Relaxed surfaces of Cs5Ta2Nb3O10F10 (Pc)

Miller indices refer to the conventional cell with roughly a = 14.1 Å, b = 6.7 Å, c = 11.1 Å, beta = 77.3°. A slab's termination, or an adsorbate's site, needn't be the most stable one. Unless it was free, the lattice is the bulk crystal's, which may come from another functional.

A (010) slab (20 Cs, 40 F, 12 Nb, 40 O and 8 Ta atoms), relaxed in r2SCAN:
120
Lattice="11.0547 0 0 3.072 13.7707 0 0 0 28.9844" pbc="T T F"
Cs 11.053 0.019 8.532
Cs 2.842 2.758 8.531
Cs 5.648 5.525 8.528
Cs 8.476 8.287 8.539
Cs 11.315 11.014 8.532
F 8.114 0.13 9.212
F 5.696 2.614 9.183
F 10.97 2.885 9.194
F 8.509 5.354 9.197
F 2.71 5.636 9.21
F 11.324 8.119 9.185
F 5.548 8.387 9.193
F 3.111 10.876 9.184
F 8.378 11.158 9.201
F 5.934 13.614 9.2
O 1.373 1.353 10.871
O 4.193 4.105 10.864
O 7.01 6.853 10.871
O 9.833 9.626 10.874
O 12.66 12.362 10.865
O 4.145 1.37 11.142
Nb 5.697 2.786 11.149
O 6.961 4.126 11.142
O 9.776 6.886 11.144
O 12.601 9.624 11.135
Nb 3.125 11.054 11.149
O 4.377 12.396 11.144
Ta 2.87 0.034 11.154
Ta 8.381 0.056 11.155
O 9.689 1.359 11.166
Nb 11.206 2.811 11.154
O 1.45 4.113 11.174
Ta 8.516 5.537 11.151
Ta 2.972 5.559 11.155
O 4.267 6.873 11.173
Nb 5.803 8.314 11.151
Nb 11.348 8.288 11.153
O 7.088 9.615 11.166
Nb 8.634 11.081 11.157
O 9.921 12.39 11.184
O 6.899 1.352 11.485
O 9.722 4.097 11.485
O 12.535 6.847 11.485
O 4.305 9.615 11.485
O 7.131 12.353 11.491
F 2.532 0.186 13.095
F 11.285 2.547 13.123
F 5.365 2.947 13.102
F 3.039 5.297 13.115
F 8.179 5.687 13.093
F 5.871 8.06 13.123
F 11.01 8.452 13.103
F 8.693 10.81 13.126
F 2.773 11.206 13.098
F 11.524 13.567 13.115
Cs 5.526 0.004 14.16
Cs 8.357 2.758 14.161
Cs 11.173 5.517 14.163
Cs 2.95 8.275 14.159
Cs 5.774 11.01 14.16
Cs 11.053 0.004 14.825
Cs 2.83 2.758 14.824
Cs 5.645 5.517 14.821
Cs 8.477 8.275 14.826
Cs 11.301 11.01 14.825
F 8.059 0.186 15.889
F 5.758 2.547 15.861
F 10.892 2.947 15.883
F 8.566 5.297 15.87
F 2.652 5.687 15.891
F 11.398 8.06 15.862
F 5.483 8.452 15.881
F 3.166 10.81 15.858
F 8.3 11.206 15.886
F 5.996 13.567 15.869
O 1.372 1.352 17.499
O 4.195 4.097 17.5
O 7.007 6.847 17.499
O 9.832 9.615 17.499
O 12.658 12.353 17.493
Ta 8.397 0.034 17.83
Ta 2.854 0.056 17.829
O 4.162 1.359 17.818
O 9.672 1.37 17.843
Nb 5.678 2.811 17.831
Nb 11.225 2.786 17.835
O 1.433 4.126 17.842
O 6.977 4.113 17.811
Ta 2.988 5.537 17.833
Ta 8.5 5.559 17.829
O 4.249 6.886 17.841
O 9.794 6.873 17.811
Nb 5.821 8.288 17.832
Nb 11.33 8.314 17.834
O 7.073 9.624 17.85
O 12.615 9.615 17.818
Nb 3.107 11.081 17.828
Nb 8.652 11.054 17.835
O 4.393 12.39 17.801
O 9.905 12.396 17.84
O 6.901 1.353 18.114
O 9.721 4.105 18.12
O 12.538 6.853 18.114
O 4.305 9.626 18.11
O 7.133 12.362 18.119
F 2.587 0.13 19.773
F 11.223 2.614 19.802
F 5.443 2.885 19.791
F 2.981 5.354 19.788
F 8.237 5.636 19.774
F 5.797 8.119 19.8
F 11.075 8.387 19.791
F 8.638 10.876 19.8
F 2.851 11.158 19.784
F 11.461 13.614 19.785
Cs 2.948 8.287 20.446
Cs 5.525 0.019 20.453
Cs 8.369 2.758 20.453
Cs 11.175 5.525 20.456
Cs 5.788 11.014 20.452

A (100) slab (10 Cs, 20 F, 6 Nb, 20 O and 4 Ta atoms), relaxed in r2SCAN with the first 20 atoms held:
60
Lattice="6.6651 0 0 0 11.0547 0 0 0 30.14" pbc="T T F"
F 1.402 0.041 12.551
F 5.264 5.568 12.551
O 3.354 1.69 13.699
O 2.975 4.442 13.687
O 3.311 7.218 13.699
O 3.69 9.969 13.687
F 5.293 3.332 14.85
F 1.372 8.86 14.85
Cs 6.284 0.38 15.076
Nb 3.328 3.251 15.102
Cs 0.381 5.907 15.076
Nb 3.337 8.779 15.102
F 1.391 2.873 15.3
F 5.274 8.4 15.3
O 3.7 1.744 16.44
O 2.965 7.271 16.44
O 3.338 4.51 16.45
O 3.327 10.038 16.45
F 1.384 0.599 17.588
F 5.281 6.126 17.588
O 3.829 3.852 8.197
O 2.836 9.38 8.197
Cs 0.363 0.103 9.083
Cs 6.302 5.631 9.083
F 1.448 3.002 9.303
F 5.217 8.53 9.303
Nb 3.386 3.112 9.722
Nb 3.279 8.639 9.722
F 5.249 2.47 9.974
F 1.416 7.997 9.974
O 2.95 1.422 10.803
O 3.715 6.95 10.803
O 3.324 4.363 11.027
O 3.342 9.89 11.027
F 5.272 0.459 12.11
F 1.393 5.987 12.11
Cs 0.345 3.045 12.247
Cs 6.32 8.573 12.247
Ta 3.32 0.418 12.342
Ta 3.345 5.945 12.342
Ta 3.317 0.512 17.81
Cs 6.447 3.15 17.843
Ta 3.348 6.039 17.81
Cs 0.218 8.677 17.843
F 5.218 0.116 18.108
F 1.447 5.644 18.108
O 3.876 4.525 19.109
O 2.789 10.053 19.109
O 3.216 1.565 19.349
O 3.449 7.093 19.349
F 1.482 3.323 20.333
F 5.183 8.85 20.333
Nb 3.46 3.286 20.383
Nb 3.205 8.814 20.383
F 5.324 2.579 20.516
F 1.341 8.106 20.516
Cs 0.353 0.218 21.05
Cs 6.312 5.745 21.05
O 3.578 3.969 21.986
O 3.087 9.496 21.986
